Relaxed structures: I41/a CaMoO4(112) on C2/c YNbO4(22-1)

1 cell of CaMoO4(112) on 1 of YNbO4(22-1), with [11-1] along [1-10]; the film is strained by +3.3% and −3.8% in the plane and +0.7% along its normal. The learned potential PET-MAD placed the film on the substrate, for up to three pairs of terminations. DFT then relaxed up to 6 Å on each side of the interface, with the rest of the substrate held and the rest of the film rigid, and the same atoms of each slab alone.

The interface (12 Ca, 12 Mo, 14 Nb, 104 O and 14 Y atoms), relaxed in r2SCAN+rVV10:
156
Lattice="6.4999 0 0 -0.1691 7.5968 0 0 0 53.76" pbc="T T F"
O 3.989 3.927 6.991
O 2.466 6.428 8.015
O 0.163 4.355 8.079
O 0.071 0.144 8.226
Nb 0.787 6.062 8.648
Nb 4.337 4.06 8.671
Y 4.322 0.162 8.854
Y 0.876 2.304 8.877
O 5.126 2.324 9.143
O 2.622 3.668 9.43
O 4.904 5.824 9.412
O 2.354 0.766 9.926
O 0.952 5.784 10.487
O 4.805 0.519 11.046
O 0.576 2.643 11.004
O 4.573 3.992 11.376
Nb 5.344 2.293 11.625
Y 2.246 4.196 11.658
Y 5.515 6.057 11.737
Nb 2.493 0.388 11.771
O 3.135 6.287 12.139
O 0.779 0.105 12.394
O 3.085 2.112 12.353
O 0.334 4.563 12.952
O 5.573 2.011 13.428
O 2.813 4.435 14.009
O 5.123 6.497 13.971
O 2.766 0.304 14.225
Y 0.402 0.489 14.646
Nb 3.394 6.184 14.561
Y 3.682 2.39 14.692
Nb 0.52 4.292 14.776
O 1.318 2.574 15.112
O 1.102 6.04 15.328
O 5.291 3.978 15.367
O 5.011 0.867 15.91
O 3.581 5.912 16.386
O 3.3 2.801 16.929
O 0.99 0.739 16.967
O 0.774 4.205 17.183
Nb 1.571 2.487 17.519
Y 4.91 4.389 17.604
Y 1.69 6.29 17.65
Nb 5.197 0.596 17.734
O 5.825 6.475 18.07
O 3.468 0.281 18.325
O 5.779 2.344 18.286
O 3.019 4.768 18.868
O 1.758 2.216 19.343
O 5.498 4.64 19.925
O 1.308 6.702 19.887
O 5.451 0.508 20.141
Nb 6.079 6.388 20.477
Y 3.087 0.693 20.561
Y 6.366 2.594 20.608
Nb 3.205 4.496 20.692
O 4.002 2.779 21.028
O 3.786 6.244 21.244
O 1.476 4.182 21.283
O 1.196 1.071 21.826
O 6.259 6.12 22.302
O 3.688 0.953 22.881
O 5.992 2.992 22.852
O 3.456 4.398 23.105
Nb 4.265 2.69 23.45
Y 1.098 4.596 23.518
Nb 1.383 0.789 23.644
Y 4.361 6.496 23.574
O 2.019 6.685 23.939
O 1.965 2.533 24.22
O 6.159 0.473 24.261
O 5.683 4.964 24.758
O 4.434 2.396 25.281
O 1.721 4.855 25.822
O 3.988 6.92 25.832
O 1.628 0.681 26.109
Y 5.807 0.861 26.477
Y 2.523 2.813 26.501
Nb 2.272 6.566 26.475
Nb 5.832 4.662 26.578
O 0.207 2.991 26.852
O 4.136 4.347 27.225
O -0.059 6.353 27.22
O 3.875 1.296 27.812
O 2.477 6.374 28.279
O 6.467 1.25 28.776
O 2.128 3.139 28.855
O 6.11 4.36 29.172
Mo 0.494 2.823 29.472
Ca 3.769 4.797 29.508
Ca 0.536 6.633 29.547
Mo 3.933 0.932 29.569
O 4.7 7.047 29.855
O 2.343 0.658 30.271
O 4.54 2.434 30.322
O 1.841 5.123 30.895
O 0.609 2.569 31.213
O 4.48 5.188 31.841
O 0.142 7.019 31.962
O 4.273 0.584 32.37
Ca 1.962 1.012 32.624
Ca 5.182 2.883 32.633
Mo 1.946 4.793 32.629
Mo 5.045 6.686 32.634
O 2.874 3.288 32.859
O 0.35 4.45 33.311
O 2.52 6.276 33.451
O 0.012 1.351 33.952
O 5.154 6.379 34.383
O 2.65 1.465 34.892
O 4.836 3.246 35.041
O 2.262 4.374 35.473
Mo 0.075 1.018 35.704
Mo 3.239 2.913 35.74
Ca -0.037 4.831 35.711
Ca 3.182 6.696 35.731
O 0.884 7.156 35.976
O 4.979 0.683 36.402
O 0.659 2.467 36.553
O 4.49 5.149 37.06
O 3.301 2.581 37.491
O 0.628 5.263 38
O 2.813 7.044 38.149
O 0.409 0.576 38.581
Ca 4.61 1.033 38.819
Ca 1.329 2.897 38.839
Mo 4.553 4.817 38.811
Mo 1.217 6.711 38.848
O 5.531 3.357 39.084
O 2.957 4.482 39.509
O 5.136 6.265 39.661
O 2.637 1.351 40.168
O 1.279 6.379 40.599
O 5.264 1.464 41.123
O 0.952 3.247 41.248
O 4.916 4.411 41.73
Mo 2.755 1.047 41.908
Ca 2.594 4.874 41.937
Mo 5.868 2.923 41.958
Ca 5.832 6.683 41.996
O 3.528 7.167 42.206
O 1.174 0.678 42.612
O 3.275 2.555 42.708
O 0.66 5.119 43.293
O 5.94 2.53 43.695
O 3.272 5.288 44.267
O 5.45 7.205 44.38
O 3.158 0.824 44.904
Ca 0.898 1.007 44.913
Ca 3.92 3.135 44.869
Mo 0.774 4.838 45.065
Mo 3.851 6.823 45.09
O 1.69 3.324 45.461
O 5.677 4.471 45.67
O 1.318 6.352 45.805
O 4.11 6.615 46.745

The strained slab of I41/a CaMoO4(112) alone (12 Ca, 12 Mo and 48 O atoms), relaxed in r2SCAN+rVV10:
72
Lattice="6.4999 0 0 -0.1691 7.5968 0 0 0 32" pbc="T T F"
O 3.703 1.115 6.55
O -0.011 1.39 7.485
O 2.142 3.253 7.613
O 6.125 4.404 7.829
Mo 3.953 0.911 8.209
Mo 0.547 2.895 8.226
Ca 3.891 4.596 8.398
Ca 0.41 6.725 8.359
O 4.652 6.914 8.399
O 2.351 0.52 8.911
O 4.523 2.449 9.029
O 1.866 5.197 9.582
O 0.655 2.611 9.998
O 4.52 5.17 10.568
O 0.129 7.046 10.664
O 4.277 0.567 11.065
Ca 1.973 1.044 11.284
Ca 5.211 2.857 11.339
Mo 1.94 4.806 11.32
Mo 5.042 6.682 11.364
O 2.887 3.319 11.561
O 0.352 4.492 12.028
O 2.547 6.267 12.152
O 0.025 1.355 12.675
O 5.167 6.384 13.106
O 2.663 1.469 13.615
O 4.848 3.251 13.764
O 2.274 4.379 14.196
Mo 0.087 1.023 14.426
Ca -0.024 4.836 14.434
Mo 3.251 2.917 14.463
Ca 3.194 6.7 14.454
O 0.896 7.16 14.698
O 4.991 0.688 15.124
O 0.671 2.472 15.276
O 4.503 5.154 15.782
O 3.314 2.586 16.213
O 0.641 5.268 16.723
O 2.826 7.049 16.871
O 0.421 0.581 17.304
Ca 4.623 1.038 17.542
Mo 4.565 4.821 17.534
Ca 1.341 2.902 17.561
Mo 1.229 6.716 17.57
O 5.543 3.362 17.806
O 2.969 4.487 18.232
O 5.149 6.27 18.384
O 2.65 1.355 18.89
O 1.292 6.384 19.321
O 5.277 1.469 19.845
O 0.964 3.252 19.971
O 4.929 4.416 20.452
Mo 2.768 1.052 20.63
Mo 5.88 2.928 20.681
Ca 2.606 4.878 20.66
Ca 5.844 6.688 20.719
O 3.54 7.171 20.928
O 1.186 0.683 21.334
O 3.288 2.56 21.431
O 0.673 5.124 22.015
O 5.953 2.534 22.417
O 3.284 5.293 22.989
O 5.462 7.21 23.103
O 3.171 0.829 23.626
Ca 0.911 1.012 23.635
Ca 3.932 3.14 23.591
Mo 0.786 4.843 23.788
Mo 3.864 6.828 23.812
O 1.702 3.328 24.183
O 5.69 4.475 24.393
O 1.331 6.357 24.528
O 4.122 6.619 25.467
